Relaxed crystal structures

Cs2Tl2IrO4 (C2/m), relaxed in r2SCAN+rVV10:
{"group": "C2/m", "cell": {"a": 10.734, "b": 6.373, "c": 6.689, "beta": 118.14}, "sites": [["Cs", "4i", 0.3853, 0, 0.1613], ["Tl", "4i", 0.1722, 0, 0.5523], ["Ir", "2a", 0, 0, 0], ["O", "8j", 0.1153, 0.2086, 0.2117]]}

CaIrO3 (Cmcm), relaxed in r2SCAN+rVV10:
{"group": "Cmcm", "cell": {"a": 3.162, "b": 9.724, "c": 7.27}, "sites": [["Ca", "4c", 0, 0.2479, 0.25], ["Ir", "4a", 0, 0, 0], ["O", "4c", 0, 0.9215, 0.25], ["O", "8f", 0, 0.6261, 0.0508]]}

Ca5Ir3O12 (P-62m), relaxed in r2SCAN+rVV10:
{"group": "P-62m", "cell": {"a": 9.351, "c": 3.197}, "sites": [["Ca", "3g", 0.7153, 0, 0.5], ["Ca", "2d", "1/3", "2/3", 0.5], ["Ir", "3f", 0.3315, 0, 0], ["O", "3g", 0.1974, 0, 0.5], ["O", "3g", 0.4623, 0, 0.5], ["O", "6j", 0.4456, 0.2402, 0]]}

CaIrO3 (Pnma), relaxed in r2SCAN+rVV10:
{"group": "Pbnm", "cell": {"a": 5.267, "b": 5.629, "c": 7.63}, "sites": [["Ca", "4c", 0.9788, 0.0667, 0.25], ["Ir", "4b", 0, 0.5, 0], ["O", "4c", 0.1092, 0.4591, 0.25], ["O", "8d", 0.6883, 0.3042, 0.0531]]}

CaIrReO6 (P21), relaxed in r2SCAN+rVV10:
{"group": "P2_1", "cell": {"a": 5.246, "b": 5.358, "c": 7.632, "beta": 90.98}, "sites": [["Ca", "2a", 0.7375, 0.04, 0.0006], ["Ir", "2a", 0.7456, 0.4925, 0.7461], ["Re", "2a", 0.7581, 0.4925, 0.2732], ["O", "2a", 0.8361, 0.4738, 0.0051], ["O", "2a", 0.6638, 0.5048, 0.4933], ["O", "2a", 0.4487, 0.2709, 0.8014], ["O", "2a", 0.0445, 0.7126, 0.7108], ["O", "2a", 0.9643, 0.1963, 0.7108], ["O", "2a", 0.5277, 0.788, 0.8013]]}

CaTiIrO6 (P21), relaxed in r2SCAN+rVV10:
{"group": "P2_1", "cell": {"a": 5.271, "b": 5.327, "c": 7.616, "beta": 89.83}, "sites": [["Ca", "2a", 0.7414, 0.04, 0.001], ["Ir", "2a", 0.7558, 0.5021, 0.7464], ["Ti", "2a", 0.7463, 0.5057, 0.2739], ["O", "2a", 0.8216, 0.4891, 0.9983], ["O", "2a", 0.6813, 0.5133, 0.508], ["O", "2a", 0.4691, 0.285, 0.7949], ["O", "2a", 0.0423, 0.7093, 0.7226], ["O", "2a", 0.9601, 0.2119, 0.7222], ["O", "2a", 0.5383, 0.7835, 0.7946]]}

CaIrNbO6 (P21), relaxed in r2SCAN+rVV10:
{"group": "P2_1", "cell": {"a": 5.329, "b": 5.404, "c": 7.752, "beta": 90.09}, "sites": [["Ca", "2a", 0.741, 0.045, 0.001], ["Ir", "2a", 0.7525, 0.5033, 0.754], ["Nb", "2a", 0.7505, 0.5049, 0.2799], ["O", "2a", 0.827, 0.4871, 1.0004], ["O", "2a", 0.6792, 0.5156, 0.511], ["O", "2a", 0.4652, 0.2874, 0.7999], ["O", "2a", 0.0419, 0.7089, 0.7232], ["O", "2a", 0.9562, 0.2126, 0.7227], ["O", "2a", 0.5382, 0.7874, 0.7999]]}

CaIr2O4 (R-3m), relaxed in r2SCAN+rVV10:
{"group": "R-3m", "cell": {"a": 3.266, "c": 25.364}, "sites": [["Ca", "3a", 0, 0, 0], ["Ir", "6c", 0, 0, 0.426], ["O", "6c", 0, 0, 0.2783], ["O", "6c", 0, 0, 0.1248]]}

CaIr2O4 (P2/m), relaxed in r2SCAN+rVV10:
{"group": "P2/m", "cell": {"a": 5.454, "b": 3.245, "c": 5.202, "beta": 110.2}, "sites": [["Ir", "1a", 0, 0, 0], ["Ir", "1e", 0.5, 0.5, 0], ["Ca", "1f", 0, 0.5, 0.5], ["O", "2m", 0.272, 0, 0.8042], ["O", "2n", 0.7737, 0.5, 0.8086]]}

Ca3Ti2Ir2O12 (P1), relaxed in r2SCAN+rVV10:
{"group": "P1", "cell": {"a": 5.327, "b": 5.399, "c": 7.621, "alpha": 89.84, "beta": 89.99, "gamma": 90.55}, "sites": [["Ca", "1a", 0.74, 0.04, 0], ["Ca", "1a", 0.2574, 0.5437, -0.0009], ["Ca", "1a", 0.7544, 0.9554, 0.4999], ["Ir", "1a", 0.748, 0.4983, 0.7483], ["Ir", "1a", 0.2452, 0.0001, 0.2511], ["Ti", "1a", 0.7486, 0.4947, 0.2625], ["Ti", "1a", 0.2458, 0.0063, 0.738], ["O", "1a", 0.8248, 0.4906, 0], ["O", "1a", 0.173, 0.9764, -0.0006], ["O", "1a", 0.6761, 0.5031, 0.5009], ["O", "1a", 0.3191, 0.0221, 0.499], ["O", "1a", 0.46, 0.2836, 0.8004], ["O", "1a", 0.5393, 0.7907, 0.2137], ["O", "1a", 0.0326, 0.7153, 0.7116], ["O", "1a", 0.9437, 0.1979, 0.2778], ["O", "1a", 0.944, 0.1987, 0.7214], ["O", "1a", 0.0313, 0.7132, 0.288], ["O", "1a", 0.5404, 0.7918, 0.7856], ["O", "1a", 0.4593, 0.2839, 0.1994]]}

Ca2FeIrO6 (P21/c), relaxed in r2SCAN+rVV10:
{"group": "P2_1/n", "cell": {"a": 5.33, "b": 5.477, "c": 7.673, "beta": 90.5}, "sites": [["Ca", "4e", 0.9878, 0.056, 0.2526], ["Ir", "2c", 0, 0.5, 0], ["Fe", "2b", 0.5, 0, 0], ["O", "4e", 0.088, 0.475, 0.2514], ["O", "4e", 0.698, 0.2976, 0.0472], ["O", "4e", 0.1896, 0.2086, 0.954]]}

Ca3Fe2Ir2O12 (P1), relaxed in r2SCAN+rVV10:
{"group": "P1", "cell": {"a": 5.293, "b": 5.424, "c": 7.572, "alpha": 89.95, "beta": 90.05, "gamma": 90.28}, "sites": [["Ca", "1a", 0.74, 0.043, 0], ["Ca", "1a", 0.266, 0.5528, 0.9985], ["Ca", "1a", 0.7605, 0.9391, 0.4988], ["Ir", "1a", 0.7533, 0.4937, 0.7432], ["Ir", "1a", 0.2488, 0.0032, 0.2554], ["Fe", "1a", 0.7606, 0.4967, 0.2602], ["Fe", "1a", 0.2508, 0.0177, 0.7408], ["O", "1a", 0.838, 0.4761, 0.9962], ["O", "1a", 0.1688, 0.9712, 0.0037], ["O", "1a", 0.66, 0.5033, 0.504], ["O", "1a", 0.3355, 0.0194, 0.497], ["O", "1a", 0.4631, 0.2851, 0.8067], ["O", "1a", 0.5412, 0.7919, 0.2084], ["O", "1a", 0.0397, 0.6942, 0.7084], ["O", "1a", 0.9426, 0.1847, 0.2834], ["O", "1a", 0.9318, 0.1845, 0.7165], ["O", "1a", 0.0476, 0.7076, 0.2929], ["O", "1a", 0.5487, 0.7815, 0.793], ["O", "1a", 0.4544, 0.2787, 0.1958]]}

CaScIrO6 (P21), relaxed in r2SCAN+rVV10:
{"group": "P2_1", "cell": {"a": 5.375, "b": 5.474, "c": 7.758, "beta": 89.04}, "sites": [["Ca", "2a", 0.74, 0.05, 0.0015], ["Ir", "2a", 0.7609, 0.5025, 0.7504], ["Sc", "2a", 0.7381, 0.508, 0.267], ["O", "2a", 0.8306, 0.4857, 0.9976], ["O", "2a", 0.6783, 0.5215, 0.5266], ["O", "2a", 0.4784, 0.298, 0.8065], ["O", "2a", 0.0442, 0.6928, 0.7251], ["O", "2a", 0.945, 0.2167, 0.7244], ["O", "2a", 0.5561, 0.7783, 0.8067]]}

Ca3Ti2Ir2O12 (Pm), relaxed in r2SCAN+rVV10:
{"group": "Pm", "cell": {"a": 5.407, "b": 7.572, "c": 5.344, "beta": 90.46}, "sites": [["Ca", "1a", 0.04, 0, 0.74], ["Ca", "1a", 0.5512, 0, 0.2578], ["Ca", "1b", 0.9547, 0.5, 0.7463], ["Ir", "2c", 0.4988, 0.2556, 0.739], ["Ti", "2c", 0.0084, 0.2575, 0.2363], ["O", "1a", 0.4829, 0, 0.8377], ["O", "1a", 0.9808, 0, 0.1729], ["O", "1b", 0.5056, 0.5, 0.6518], ["O", "1b", 0.0191, 0.5, 0.3194], ["O", "2c", 0.2831, 0.1979, 0.457], ["O", "2c", 0.7883, 0.2091, 0.533], ["O", "2c", 0.7167, 0.2895, 0.0221], ["O", "2c", 0.2001, 0.2827, 0.9378]]}

Ca3Al2Ir2O12 (P1), relaxed in r2SCAN+rVV10:
{"group": "P1", "cell": {"a": 5.255, "b": 5.287, "c": 7.483, "alpha": 89.98, "beta": 89.93, "gamma": 90.32}, "sites": [["Ca", "1a", 0.743, 0.033, 0], ["Ca", "1a", 0.257, 0.5377, 0.9985], ["Ca", "1a", 0.7546, 0.9648, 0.4996], ["Ir", "1a", 0.7515, 0.4981, 0.7432], ["Ir", "1a", 0.2461, 0.0028, 0.2568], ["Al", "1a", 0.7472, 0.4983, 0.2535], ["Al", "1a", 0.2508, 0.0074, 0.746], ["O", "1a", 0.8178, 0.4995, 0.0022], ["O", "1a", 0.185, 0.9808, 0.998], ["O", "1a", 0.684, 0.4974, 0.4983], ["O", "1a", 0.3141, 0.0241, 0.5022], ["O", "1a", 0.4653, 0.2806, 0.7965], ["O", "1a", 0.5424, 0.7876, 0.2203], ["O", "1a", 0.0355, 0.7166, 0.7145], ["O", "1a", 0.9459, 0.2065, 0.2739], ["O", "1a", 0.9523, 0.1962, 0.7267], ["O", "1a", 0.0305, 0.7158, 0.2867], ["O", "1a", 0.5359, 0.7924, 0.7798], ["O", "1a", 0.4656, 0.2845, 0.2046]]}

CaMnIrO6 (P21), relaxed in r2SCAN+rVV10:
{"group": "P2_1", "cell": {"a": 5.131, "b": 5.223, "c": 7.42, "beta": 90.1}, "sites": [["Ca", "2a", 0.7371, 0.04, 0.0009], ["Ir", "2a", 0.7529, 0.4963, 0.7299], ["Mn", "2a", 0.7526, 0.499, 0.2629], ["O", "2a", 0.8296, 0.4817, 0.0005], ["O", "2a", 0.6364, 0.5118, 0.4967], ["O", "2a", 0.4592, 0.278, 0.796], ["O", "2a", 0.0537, 0.6987, 0.7034], ["O", "2a", 0.9548, 0.1939, 0.7019], ["O", "2a", 0.5383, 0.783, 0.7952]]}
